Relaxed structures from a DFT study of Al(C2H5)Cl2 adsorbed on Al-terminated Al3Ti(110)

They can include metastable forms and reference structures, such as a clean host or a free molecule. Learned potentials proposed many of the starting structures, and made any amorphous part.

A slab (Al67C2Cl2H5Ti18), relaxed in rev-vdW-DF2 with the first 48 atoms held:
94
Lattice="10.842 0 0 -2.7105 12.9145 0 0 0 27.5" pbc="T T F"
Al 1.355 2.152 6
Al 4.066 2.152 6
Al 6.776 2.152 6
Al 9.487 2.152 6
Al -1.355 6.457 6
Al 1.355 6.457 6
Al 4.066 6.457 6
Al 6.776 6.457 6
Al -1.355 10.762 6
Al 1.355 10.762 6
Al 4.066 10.762 6
Al 6.776 10.762 6
Al 0 0 7.355
Ti 2.711 0 7.355
Al 5.421 0 7.355
Ti 8.132 0 7.355
Ti 0 4.305 7.355
Al 2.71 4.305 7.355
Ti 5.421 4.305 7.355
Al 8.132 4.305 7.355
Al 0 8.61 7.355
Ti 2.711 8.61 7.355
Al 5.421 8.61 7.355
Ti 8.131 8.61 7.355
Al 1.355 2.152 8.71
Al 4.066 2.152 8.71
Al 6.776 2.152 8.71
Al 9.487 2.152 8.71
Al -1.355 6.457 8.71
Al 1.355 6.457 8.71
Al 4.066 6.457 8.71
Al 6.776 6.457 8.71
Al -1.355 10.762 8.71
Al 1.355 10.762 8.71
Al 4.066 10.762 8.71
Al 6.776 10.762 8.71
Ti 0 0 10.066
Al 2.711 0 10.066
Ti 5.421 0 10.066
Al 8.132 0 10.066
Al 0 4.305 10.066
Ti 2.71 4.305 10.066
Al 5.421 4.305 10.066
Ti 8.132 4.305 10.066
Ti 0 8.61 10.066
Al 2.711 8.61 10.066
Ti 5.421 8.61 10.066
Al 8.131 8.61 10.066
Al 1.362 2.146 11.43
Al 4.068 2.15 11.378
Al 6.777 2.153 11.398
Al 9.489 2.152 11.385
Al 1.351 6.456 11.41
Al 4.061 6.452 11.407
Al 6.773 6.459 11.41
Al 9.485 6.461 11.411
Al -1.35 10.77 11.428
Al 1.357 10.763 11.38
Al 4.068 10.759 11.406
Al 6.779 10.765 11.379
Ti 2.741 0 12.819
Ti 8.141 -0.001 12.767
Ti -0.008 4.295 12.782
Ti 5.42 4.302 12.776
Ti 2.709 8.602 12.779
Ti 8.121 8.624 12.78
Al 2.746 12.912 12.92
Al 0.013 -0.001 12.959
Al 2.701 4.27 12.985
Al 8.127 4.325 12.962
Al -0.01 8.633 12.992
Al 5.412 8.591 12.959
Al 4.111 2.149 13.989
Al 6.788 2.159 14.045
Al 9.463 2.162 14.023
Al 1.399 10.757 13.995
Al 6.743 10.752 14.012
Al 1.345 6.442 14.064
Al 4.059 6.451 14.061
Al 6.776 6.462 14.067
Al 9.484 6.464 14.067
Al 4.071 10.763 14.059
Al 1.334 2.15 14.187
Al -1.382 10.756 14.179
Al 0.092 12.883 15.629
H 6.002 0.514 16.32
Cl 1.477 1.8 16.503
Cl -1.426 11.168 16.473
H 1.735 11.599 17.096
C 1.403 12.654 17.109
C 5.328 0.668 17.181
H 5.036 1.731 17.187
H 0.789 12.755 18.023
H 5.931 0.493 18.089

A slab (Al67C2Cl2H5Ti18), relaxed in rev-vdW-DF2 with the first 48 atoms held:
94
Lattice="10.842 0 0 -2.7105 12.9145 0 0 0 27.5" pbc="T T F"
Al 1.355 2.152 6
Al 4.066 2.152 6
Al 6.776 2.152 6
Al 9.487 2.152 6
Al -1.355 6.457 6
Al 1.355 6.457 6
Al 4.066 6.457 6
Al 6.776 6.457 6
Al -1.355 10.762 6
Al 1.355 10.762 6
Al 4.066 10.762 6
Al 6.776 10.762 6
Al 0 0 7.355
Ti 2.711 0 7.355
Al 5.421 0 7.355
Ti 8.132 0 7.355
Ti 0 4.305 7.355
Al 2.71 4.305 7.355
Ti 5.421 4.305 7.355
Al 8.132 4.305 7.355
Al 0 8.61 7.355
Ti 2.711 8.61 7.355
Al 5.421 8.61 7.355
Ti 8.131 8.61 7.355
Al 1.355 2.152 8.71
Al 4.066 2.152 8.71
Al 6.776 2.152 8.71
Al 9.487 2.152 8.71
Al -1.355 6.457 8.71
Al 1.355 6.457 8.71
Al 4.066 6.457 8.71
Al 6.776 6.457 8.71
Al -1.355 10.762 8.71
Al 1.355 10.762 8.71
Al 4.066 10.762 8.71
Al 6.776 10.762 8.71
Ti 0 0 10.066
Al 2.711 0 10.066
Ti 5.421 0 10.066
Al 8.132 0 10.066
Al 0 4.305 10.066
Ti 2.71 4.305 10.066
Al 5.421 4.305 10.066
Ti 8.132 4.305 10.066
Ti 0 8.61 10.066
Al 2.711 8.61 10.066
Ti 5.421 8.61 10.066
Al 8.131 8.61 10.066
Al 6.771 2.148 11.407
Al 1.353 2.156 11.411
Al 4.062 2.152 11.41
Al 9.483 2.155 11.41
Al -1.352 6.459 11.384
Al 1.361 6.464 11.43
Al 4.068 6.458 11.375
Al 6.778 6.455 11.404
Al -1.353 10.761 11.382
Al 1.361 10.755 11.428
Al 4.068 10.761 11.377
Al 6.778 10.764 11.406
Ti 8.13 0 12.778
Ti -0.01 4.319 12.782
Ti 5.42 4.3 12.779
Ti 2.738 8.611 12.813
Ti 8.14 8.609 12.77
Ti -0.009 12.905 12.782
Al 5.454 8.611 12.92
Al 10.836 0.019 12.963
Al 2.701 4.331 12.992
Al 8.124 4.29 12.958
Al 0.012 8.609 12.961
Al 2.701 12.885 12.987
Al 9.461 6.448 14.02
Al 4.109 6.458 13.987
Al -1.382 10.774 14.018
Al 4.111 10.761 13.988
Al 4.056 2.14 14.064
Al 1.353 2.16 14.067
Al 6.769 2.15 14.061
Al 9.487 2.158 14.066
Al 6.784 6.458 14.056
Al 6.785 10.762 14.059
Al 1.334 6.457 14.184
Al 1.333 10.761 14.18
Al 2.801 8.613 15.625
Cl 1.409 6.844 16.499
Cl 1.401 10.379 16.495
H 4.909 7.752 16.776
H 4.89 9.508 16.776
C 4.257 8.623 16.98
C 3.814 8.619 18.447
H 3.213 7.729 18.685
H 3.199 9.501 18.685
H 4.676 8.626 19.134

A slab (Al67C2Cl2H5Ti18), relaxed in rev-vdW-DF2 with the first 48 atoms held:
94
Lattice="10.842 0 0 -2.7105 12.9145 0 0 0 27.5" pbc="T T F"
Al 1.355 2.152 6
Al 4.066 2.152 6
Al 6.776 2.152 6
Al 9.487 2.152 6
Al -1.355 6.457 6
Al 1.355 6.457 6
Al 4.066 6.457 6
Al 6.776 6.457 6
Al -1.355 10.762 6
Al 1.355 10.762 6
Al 4.066 10.762 6
Al 6.776 10.762 6
Al 0 0 7.355
Ti 2.711 0 7.355
Al 5.421 0 7.355
Ti 8.132 0 7.355
Ti 0 4.305 7.355
Al 2.71 4.305 7.355
Ti 5.421 4.305 7.355
Al 8.132 4.305 7.355
Al 0 8.61 7.355
Ti 2.711 8.61 7.355
Al 5.421 8.61 7.355
Ti 8.131 8.61 7.355
Al 1.355 2.152 8.71
Al 4.066 2.152 8.71
Al 6.776 2.152 8.71
Al 9.487 2.152 8.71
Al -1.355 6.457 8.71
Al 1.355 6.457 8.71
Al 4.066 6.457 8.71
Al 6.776 6.457 8.71
Al -1.355 10.762 8.71
Al 1.355 10.762 8.71
Al 4.066 10.762 8.71
Al 6.776 10.762 8.71
Ti 0 0 10.066
Al 2.711 0 10.066
Ti 5.421 0 10.066
Al 8.132 0 10.066
Al 0 4.305 10.066
Ti 2.71 4.305 10.066
Al 5.421 4.305 10.066
Ti 8.132 4.305 10.066
Ti 0 8.61 10.066
Al 2.711 8.61 10.066
Ti 5.421 8.61 10.066
Al 8.131 8.61 10.066
Al 1.358 2.149 11.411
Al 4.069 2.15 11.41
Al 6.781 2.157 11.407
Al 9.491 2.153 11.41
Al 1.352 6.458 11.382
Al 4.064 6.455 11.406
Al 6.774 6.458 11.378
Al 9.481 6.464 11.428
Al -1.362 10.756 11.432
Al 1.352 10.761 11.385
Al 4.064 10.764 11.404
Al 6.774 10.762 11.376
Ti 8.132 0.005 12.778
Ti 0.008 4.315 12.783
Ti 5.422 4.304 12.776
Ti 2.702 8.61 12.77
Ti 8.102 8.609 12.807
Ti 0.009 12.899 12.782
Al 5.387 8.608 12.917
Al 5.428 0.015 12.959
Al 2.717 4.286 12.964
Al 8.14 4.336 12.988
Al -0.013 8.611 12.958
Al -2.702 12.885 12.992
Al 1.383 6.446 14.018
Al 6.729 6.455 13.988
Al 1.38 10.771 14.022
Al 6.73 10.762 13.988
Al 1.356 2.143 14.066
Al 4.065 2.146 14.066
Al 6.783 2.155 14.06
Al 9.496 2.164 14.063
Al 4.057 6.458 14.06
Al 4.058 10.761 14.057
Al -1.333 6.464 14.182
Al -1.337 10.756 14.19
Al 8.002 8.6 15.62
H 5.581 8.822 16.355
Cl -1.382 6.875 16.488
Cl -1.437 10.376 16.499
C 6.497 8.575 16.926
H 6.126 6.409 17.047
H 6.651 9.417 17.624
C 6.275 7.276 17.715
H 7.136 7.037 18.356
H 5.385 7.34 18.362

A slab (Al67C2Cl2H5Ti18), relaxed in rev-vdW-DF2 with the first 48 atoms held:
94
Lattice="10.842 0 0 -2.7105 12.9145 0 0 0 27.5" pbc="T T F"
Al 1.355 2.152 6
Al 4.066 2.152 6
Al 6.776 2.152 6
Al 9.487 2.152 6
Al -1.355 6.457 6
Al 1.355 6.457 6
Al 4.066 6.457 6
Al 6.776 6.457 6
Al -1.355 10.762 6
Al 1.355 10.762 6
Al 4.066 10.762 6
Al 6.776 10.762 6
Al 0 0 7.355
Ti 2.711 0 7.355
Al 5.421 0 7.355
Ti 8.132 0 7.355
Ti 0 4.305 7.355
Al 2.71 4.305 7.355
Ti 5.421 4.305 7.355
Al 8.132 4.305 7.355
Al 0 8.61 7.355
Ti 2.711 8.61 7.355
Al 5.421 8.61 7.355
Ti 8.131 8.61 7.355
Al 1.355 2.152 8.71
Al 4.066 2.152 8.71
Al 6.776 2.152 8.71
Al 9.487 2.152 8.71
Al -1.355 6.457 8.71
Al 1.355 6.457 8.71
Al 4.066 6.457 8.71
Al 6.776 6.457 8.71
Al -1.355 10.762 8.71
Al 1.355 10.762 8.71
Al 4.066 10.762 8.71
Al 6.776 10.762 8.71
Ti 0 0 10.066
Al 2.711 0 10.066
Ti 5.421 0 10.066
Al 8.132 0 10.066
Al 0 4.305 10.066
Ti 2.71 4.305 10.066
Al 5.421 4.305 10.066
Ti 8.132 4.305 10.066
Ti 0 8.61 10.066
Al 2.711 8.61 10.066
Ti 5.421 8.61 10.066
Al 8.131 8.61 10.066
Al 1.349 2.159 11.428
Al 4.063 2.153 11.383
Al 6.775 2.15 11.407
Al 9.484 2.153 11.377
Al 1.349 6.451 11.431
Al 4.063 6.455 11.383
Al 6.774 6.46 11.404
Al 9.485 6.457 11.374
Al -1.351 10.763 11.41
Al 1.358 10.759 11.411
Al 4.069 10.76 11.41
Al 6.781 10.767 11.407
Ti 2.719 0.01 12.782
Ti 8.132 0 12.778
Ti -0.028 4.305 12.81
Ti 5.412 4.306 12.77
Ti 2.72 8.595 12.781
Ti 8.133 8.615 12.779
Al 8.098 4.305 12.919
Al 0.009 0.032 12.986
Al 2.698 4.307 12.96
Al 0.01 8.585 12.992
Al 5.429 8.626 12.959
Al 2.717 12.897 12.963
Al 4.091 2.142 14.02
Al 9.44 2.154 13.989
Al 4.093 6.468 14.018
Al 9.444 6.458 13.985
Al 6.766 2.153 14.059
Al 6.769 6.456 14.056
Al -1.345 10.775 14.064
Al 1.357 10.755 14.067
Al 4.065 10.757 14.066
Al 6.784 10.765 14.061
Al 1.376 2.156 14.182
Al 1.378 6.458 14.186
Al -0.101 4.311 15.617
Cl 1.275 2.531 16.495
Cl 1.327 6.061 16.494
H 8.495 3.688 16.689
H 8.827 5.404 16.865
C 9.289 4.404 16.973
C 9.713 4.181 18.43
H 10.112 3.168 18.584
H -0.345 4.891 18.737
H 8.867 4.31 19.124

A slab (Al67C2Cl2H5Ti18), relaxed in rev-vdW-DF2 with the first 48 atoms held:
94
Lattice="10.842 0 0 -2.7105 12.9145 0 0 0 27.5" pbc="T T F"
Al 1.355 2.152 6
Al 4.066 2.152 6
Al 6.776 2.152 6
Al 9.487 2.152 6
Al -1.355 6.457 6
Al 1.355 6.457 6
Al 4.066 6.457 6
Al 6.776 6.457 6
Al -1.355 10.762 6
Al 1.355 10.762 6
Al 4.066 10.762 6
Al 6.776 10.762 6
Al 0 0 7.355
Ti 2.711 0 7.355
Al 5.421 0 7.355
Ti 8.132 0 7.355
Ti 0 4.305 7.355
Al 2.71 4.305 7.355
Ti 5.421 4.305 7.355
Al 8.132 4.305 7.355
Al 0 8.61 7.355
Ti 2.711 8.61 7.355
Al 5.421 8.61 7.355
Ti 8.131 8.61 7.355
Al 1.355 2.152 8.71
Al 4.066 2.152 8.71
Al 6.776 2.152 8.71
Al 9.487 2.152 8.71
Al -1.355 6.457 8.71
Al 1.355 6.457 8.71
Al 4.066 6.457 8.71
Al 6.776 6.457 8.71
Al -1.355 10.762 8.71
Al 1.355 10.762 8.71
Al 4.066 10.762 8.71
Al 6.776 10.762 8.71
Ti 0 0 10.066
Al 2.711 0 10.066
Ti 5.421 0 10.066
Al 8.132 0 10.066
Al 0 4.305 10.066
Ti 2.71 4.305 10.066
Al 5.421 4.305 10.066
Ti 8.132 4.305 10.066
Ti 0 8.61 10.066
Al 2.711 8.61 10.066
Ti 5.421 8.61 10.066
Al 8.131 8.61 10.066
Al 1.35 2.16 11.428
Al 4.063 2.154 11.381
Al 6.775 2.15 11.407
Al 9.485 2.153 11.378
Al 1.349 6.451 11.431
Al 4.063 6.456 11.385
Al 6.775 6.459 11.404
Al 9.485 6.457 11.376
Al -1.351 10.762 11.41
Al 1.358 10.759 11.411
Al 4.069 10.76 11.41
Al 6.781 10.767 11.407
Ti 2.719 0.01 12.783
Ti 8.132 -0.001 12.777
Ti -0.029 4.304 12.807
Ti 5.413 4.306 12.77
Ti 2.72 8.594 12.782
Ti 8.132 8.615 12.778
Al 8.098 4.303 12.917
Al 0.009 0.032 12.988
Al 2.698 4.306 12.958
Al 0.009 8.58 12.992
Al 5.428 8.624 12.959
Al 2.717 12.896 12.964
Al 4.094 2.141 14.018
Al 9.439 2.151 13.989
Al 4.091 6.466 14.022
Al 9.441 6.458 13.988
Al 6.769 2.154 14.06
Al 6.769 6.456 14.057
Al -1.345 10.774 14.063
Al 1.356 10.753 14.066
Al 4.065 10.756 14.066
Al 6.783 10.765 14.06
Al 1.377 2.159 14.182
Al 1.374 6.452 14.189
Al -0.128 4.297 15.619
H 8.29 4.513 16.357
Cl 1.331 2.573 16.488
Cl 1.277 6.071 16.5
C 9.209 4.277 16.928
H 8.853 2.11 17.074
H 9.362 5.127 17.616
C 8.997 2.986 17.731
H 9.859 2.761 18.375
H 8.107 3.052 18.378
